Relaxed structures: P6/mmm YSi2(10-10) on R32 Ni3S2(10-11)

1 cell of YSi2(10-10) on 1 of Ni3S2(10-11), with [0001] along [1-10-1]; the film is strained by +1.3% and −1.2% in the plane and +0.5% along its normal. The learned potential PET-MAD placed the film on the substrate, for up to three pairs of terminations. DFT then relaxed up to 6 Å on each side of the interface, with the rest of the substrate held and the rest of the film rigid, and the same atoms of each slab alone.

The interface (9 Ni, 6 S, 8 Si and 4 Y atoms), relaxed in r2SCAN+rVV10:
27
Lattice="4.0214 0 0 0.039 4.0212 0 0 0 38.4" pbc="T T F"
S 1.015 1.051 6.897
Ni 3.016 0.219 7.03
Ni 1.098 3.072 7.889
S 3.122 3.098 8.92
Ni 0.121 1.109 8.987
Ni 3.055 0.044 10.919
S 1.067 1.042 10.964
Ni 1.094 3.034 11.944
S 3.092 3.047 12.922
Ni 0.045 1.032 12.964
S 0.992 0.96 14.932
Ni 3.02 4.02 14.992
Ni 0.99 2.973 15.963
S 3.02 2.687 16.827
Ni 3.312 0.641 17.639
Si 1.27 0.665 18.764
Y 3.315 2.661 19.912
Si 1.282 0.645 21.049
Si 1.232 2.658 22.283
Y 3.229 0.675 23.485
Si 1.255 2.706 24.577
Si 1.228 0.695 25.77
Y 3.262 2.705 26.88
Si 1.232 0.695 28.083
Si 1.256 2.708 29.298
Y 3.243 0.694 30.48
Si 1.248 2.701 31.573

The strained slab of P6/mmm YSi2(10-10) alone (8 Si and 4 Y atoms), relaxed in r2SCAN+rVV10:
12
Lattice="4.0214 0 0 0.039 4.0212 0 0 0 25.92" pbc="T T F"
Si 1.111 0.517 6.594
Y 3.14 2.528 7.702
Si 1.109 0.518 8.852
Si 1.132 2.528 10.078
Y 3.124 0.517 11.28
Si 1.135 2.529 12.366
Si 1.109 0.517 13.558
Y 3.142 2.527 14.668
Si 1.112 0.517 15.871
Si 1.136 2.53 17.086
Y 3.123 0.516 18.268
Si 1.128 2.523 19.361
